Relaxed structures: P2/c ScNbO4(110) on I-42d CuGaS2(110)

2 cells of ScNbO4(110) on 2 of CuGaS2(110), with [1-10] along [1-10]; the film is strained by +3.0% and +0.6% in the plane and −1.6% along its normal. The learned potential PET-MAD placed the film on the substrate, for up to three pairs of terminations. DFT then relaxed up to 6 Å on each side of the interface, with the rest of the substrate held and the rest of the film rigid, and the same atoms of each slab alone.

The interface (24 Cu, 24 Ga, 20 Nb, 80 O, 48 S and 20 Sc atoms), relaxed in r2SCAN+rVV10:
216
Lattice="4.3727 6.0972 0 -8.5019 6.0972 0 0 0 53.76" pbc="T T F"
S -3.189 2.337 6.673
S -5.254 8.434 6.673
S -7.486 5.406 6.998
S -1.048 5.406 6.998
Cu -1.369 3.237 7.527
Ga -5.573 6.471 7.518
Ga 0.864 6.471 7.518
Cu -3.434 9.334 7.527
Cu -6.149 8.968 8.695
Cu 0.289 8.968 8.695
S 0.088 2.283 8.906
S -4.242 5.25 8.873
S 2.195 5.25 8.873
Ga -2.126 6.092 8.87
Ga 4.312 6.092 8.87
S -1.976 8.38 8.906
S -3.174 2.287 10.739
Ga -1.013 3.061 10.749
Cu -5.294 6.093 10.735
Cu 1.143 6.093 10.735
S -5.239 8.384 10.739
Ga -3.078 9.158 10.749
S -7.455 5.346 10.757
S -1.018 5.346 10.757
Cu 0 0 12.625
S 0.029 2.285 12.627
Ga -4.251 3.049 12.625
Ga 2.186 3.049 12.625
S -4.22 5.337 12.624
S 2.218 5.337 12.624
Cu -2.065 6.097 12.625
S -2.035 8.382 12.627
S -3.187 2.288 14.503
Cu -1.032 3.049 14.501
S -1.003 5.334 14.499
Ga -5.283 6.097 14.501
Ga 1.154 6.097 14.501
S -5.252 8.385 14.503
Cu -3.097 9.146 14.501
S -3.067 11.431 14.499
Ga 0 0 16.377
S 0.031 2.288 16.375
Cu -4.251 3.049 16.377
Cu 2.186 3.049 16.377
S -4.221 5.334 16.379
S 2.216 5.334 16.379
Ga -2.065 6.097 16.377
S -2.033 8.385 16.375
Ga -1.032 3.049 18.253
S -7.438 5.337 18.254
S -1.001 5.337 18.254
Cu -5.283 6.097 18.253
Cu 1.154 6.097 18.253
S -5.254 8.382 18.251
S 1.183 8.382 18.251
Ga -3.097 9.146 18.253
Cu 0 0 20.128
S 0.029 2.285 20.13
Ga -4.251 3.049 20.128
Ga 2.186 3.049 20.128
S -4.22 5.337 20.127
S 2.218 5.337 20.127
Cu -2.065 6.097 20.128
S -2.035 8.382 20.13
S -3.187 2.288 22.006
Cu -1.032 3.049 22.004
S -1.003 5.334 22.003
Ga -5.283 6.097 22.004
Ga 1.154 6.097 22.004
S -5.252 8.385 22.006
Cu -3.097 9.146 22.004
S -3.067 11.431 22.003
S 0.052 2.276 23.849
Cu 2.195 3.065 23.883
S -4.231 5.34 23.881
S 2.214 5.344 23.901
Ga -2.069 6.101 23.88
S -2.056 8.389 23.897
Cu 0.092 9.157 23.858
Ga -4.127 12.178 23.88
Ga -1.089 3.052 25.66
S -0.957 5.333 25.725
S 1.138 8.373 25.721
Cu -5.292 6.113 25.76
S -5.277 8.406 25.778
Ga -3.089 9.109 25.808
S -3.062 11.421 25.779
Cu 1.229 6.08 25.858
Cu 3.969 6.182 27.216
Cu -2.091 6.143 27.533
S -0.071 2.288 27.57
Ga 2.1 3.075 27.636
Ga -4.165 3.184 27.632
S -4.205 5.415 27.613
S -1.995 8.396 27.728
S 2.051 5.326 27.854
O -2.899 2.407 28.885
O -5.404 8.312 29.019
O -1.039 5.282 29.203
O -6.689 5.015 29.294
Nb -1.477 3.541 29.719
Sc 0.505 6.582 29.693
Sc -3.612 9.655 29.711
Nb -5.63 6.475 29.75
O 0.103 2.936 30.345
O -3.997 6.158 30.432
O -0.594 8.09 30.414
O -4.758 11.129 30.416
O -2.381 3.74 31.36
O 1.204 5.816 31.409
O -6.572 6.829 31.373
O -3.057 8.855 31.457
Sc 0.956 2.412 32.092
Nb 3.143 5.525 32.063
Nb -1.113 8.594 32.094
Sc -3.277 5.476 32.153
O -0.915 1.287 32.261
O -5.16 4.355 32.262
O -1.468 6.421 32.334
O -5.732 9.472 32.321
O -0.224 3.906 33.096
O -4.468 6.952 33.146
O 0.448 7.933 33.097
O -3.809 10.984 33.104
Sc -2.062 2.696 33.314
Nb 0.092 5.744 33.294
Sc -6.325 5.769 33.309
Nb -4.171 8.797 33.289
O 1.993 5.573 33.859
O -2.255 8.625 33.868
O -2.932 4.511 33.987
O -7.206 7.582 33.971
O -0.577 6.133 35.018
O -4.828 9.182 35.018
O -1.289 2.062 35.119
O -5.54 5.111 35.119
Nb 0.646 1.934 35.688
Sc 2.819 4.933 35.653
Nb -3.605 4.982 35.688
Sc -1.432 7.981 35.653
O 0.965 3.775 35.866
O -3.286 6.824 35.866
O 0.423 8.89 35.889
O -3.828 11.939 35.889
O -2.076 4.299 36.702
O 1.635 6.367 36.723
O -6.327 7.347 36.702
O -2.616 9.415 36.723
Nb -2.423 2.112 36.906
Nb -6.674 5.161 36.906
Sc -0.222 5.209 36.94
Sc -4.473 8.258 36.94
O -0.488 1.983 37.472
O -4.739 5.032 37.472
O -1.077 7.056 37.576
O -5.328 10.104 37.576
O -3.071 2.557 38.63
O -7.322 5.606 38.63
O 0.59 4.583 38.731
O -3.661 7.631 38.731
Sc 0.325 1.356 39.265
Sc -3.926 4.405 39.265
Nb 2.524 4.455 39.3
Nb -1.727 7.503 39.3
O -2.071 5.314 39.501
O 2.843 6.296 39.478
O -6.322 8.363 39.501
O -1.408 9.344 39.478
O -0.859 2.791 40.336
O -5.11 5.839 40.336
O -0.198 6.819 40.314
O -4.449 9.868 40.314
Nb -0.545 4.633 40.518
Nb -4.795 7.682 40.518
Sc 1.656 7.73 40.552
Sc -2.595 10.778 40.552
O 1.391 4.504 41.084
O -2.86 7.553 41.084
O -3.571 3.479 41.188
O -7.822 6.528 41.188
O -1.199 5.085 42.227
O -5.45 8.133 42.227
O 2.497 7.089 42.346
O -1.754 10.137 42.346
Nb 0.045 0.838 42.923
Nb -4.206 3.887 42.923
Sc 2.202 3.864 42.863
Sc -2.049 6.912 42.863
O 0.325 2.679 43.105
O -3.926 5.727 43.105
O -0.185 7.778 43.12
O -4.436 10.826 43.12
O -2.658 3.203 43.897
O 1.036 5.275 43.919
O -6.909 6.252 43.897
O -3.215 8.324 43.919
Sc -0.847 4.165 44.118
Nb 1.367 7.114 44.117
Sc -5.098 7.214 44.118
Nb -2.884 10.163 44.117
O 3.308 6.849 44.749
O -0.943 9.897 44.749
O -1.81 5.901 44.753
O -6.061 8.95 44.753
O 0.863 7.57 45.835
O -3.388 10.619 45.835
O -0.113 3.847 45.956
O -4.364 6.895 45.956
Nb 1.513 3.155 46.368
Sc 3.989 6.004 46.441
Nb -2.738 6.204 46.368
Sc -0.262 9.052 46.441
O 0.928 1.467 47.019
O -3.323 4.516 47.019
O 2.555 4.565 47.085
O -1.696 7.614 47.085

The strained slab of P2/c ScNbO4(110) alone (20 Nb, 80 O and 20 Sc atoms), relaxed in r2SCAN+rVV10:
120
Lattice="4.3727 6.0972 0 -8.5019 6.0972 0 0 0 32" pbc="T T F"
O -2.464 2.022 7.006
O -6.714 5.07 7.006
O -0.836 5.123 7.072
O -5.086 8.171 7.072
Sc 0.481 6.676 7.636
Sc -3.77 9.725 7.635
Nb -1.427 3.437 7.719
Nb -5.677 6.485 7.719
O 0.195 2.753 8.153
O -4.056 5.801 8.153
O 3.603 5.098 8.261
O -0.648 8.147 8.261
O -2.342 3.735 9.338
O 1.159 5.841 9.347
O -6.593 6.784 9.338
O -3.092 8.889 9.347
Sc 0.936 2.417 9.987
Sc -3.314 5.466 9.987
Nb 3.095 5.559 9.978
Nb -1.156 8.607 9.978
O -0.94 1.302 10.19
O -5.191 4.35 10.19
O -1.503 6.432 10.208
O -5.755 9.481 10.208
O -0.225 3.91 10.996
O -4.476 6.959 10.996
O 0.405 7.953 10.981
O -3.846 11.002 10.981
Sc -2.105 2.718 11.233
Sc -6.356 5.767 11.233
Nb 0.053 5.753 11.178
Nb -4.198 8.801 11.178
O 1.969 5.588 11.757
O -2.282 8.636 11.757
O -2.959 4.545 11.873
O -7.21 7.594 11.873
O -0.587 6.15 12.915
O -4.838 9.199 12.915
O -1.3 2.079 13.015
O -5.55 5.128 13.015
Sc 2.809 4.95 13.549
Sc -1.442 7.998 13.549
Nb 0.635 1.951 13.584
Nb -3.616 4.999 13.584
O 0.954 3.792 13.762
O -3.297 6.84 13.762
O 0.413 8.907 13.785
O -3.838 11.956 13.785
O -2.087 4.316 14.598
O 1.624 6.384 14.62
O -6.338 7.364 14.598
O -2.627 9.432 14.62
Nb -2.433 2.129 14.802
Nb -6.684 5.178 14.802
Sc -0.233 5.226 14.836
Sc -4.484 8.274 14.836
O -0.498 2 15.369
O -4.749 5.049 15.369
O -1.088 7.073 15.472
O -5.338 10.121 15.472
O -3.081 2.574 16.527
O -7.332 5.623 16.527
O 0.579 4.6 16.627
O -3.672 7.649 16.627
Sc 0.315 1.373 17.161
Sc -3.936 4.422 17.161
Nb 2.514 4.472 17.196
Nb -1.737 7.52 17.196
O -2.082 5.331 17.397
O 2.833 6.313 17.375
O -6.332 8.38 17.397
O -1.418 9.361 17.375
O -0.87 2.808 18.232
O -5.12 5.856 18.232
O -0.208 6.837 18.21
O -4.459 9.885 18.21
Nb -0.555 4.65 18.414
Nb -4.806 7.699 18.414
Sc 1.646 7.747 18.448
Sc -2.605 10.795 18.448
O 1.381 4.521 18.981
O -2.87 7.57 18.981
O -3.581 3.496 19.084
O -7.832 6.545 19.084
O -1.209 5.102 20.123
O -5.46 8.15 20.123
O 2.487 7.106 20.242
O -1.764 10.154 20.242
Nb 0.035 0.855 20.819
Nb -4.216 3.904 20.819
Sc 2.192 3.881 20.759
Sc -2.059 6.929 20.759
O 0.314 2.696 21.002
O -3.937 5.744 21.002
O -0.196 7.795 21.016
O -4.447 10.844 21.016
O -2.669 3.22 21.794
O 1.026 5.292 21.815
O -6.92 6.269 21.794
O -3.225 8.341 21.815
Sc -0.858 4.183 22.015
Nb 1.357 7.131 22.014
Sc -5.109 7.231 22.015
Nb -2.894 10.18 22.014
O -1.821 5.918 22.649
O 3.297 6.866 22.645
O -6.072 8.967 22.649
O -0.953 9.914 22.645
O 0.853 7.587 23.731
O -3.398 10.636 23.731
O -0.124 3.864 23.852
O -4.375 6.912 23.852
Nb 1.503 3.172 24.265
Sc 3.979 6.021 24.337
Nb -2.748 6.221 24.265
Sc -0.272 9.069 24.337
O 0.918 1.484 24.915
O -3.333 4.533 24.915
O 2.544 4.582 24.982
O -1.706 7.631 24.982
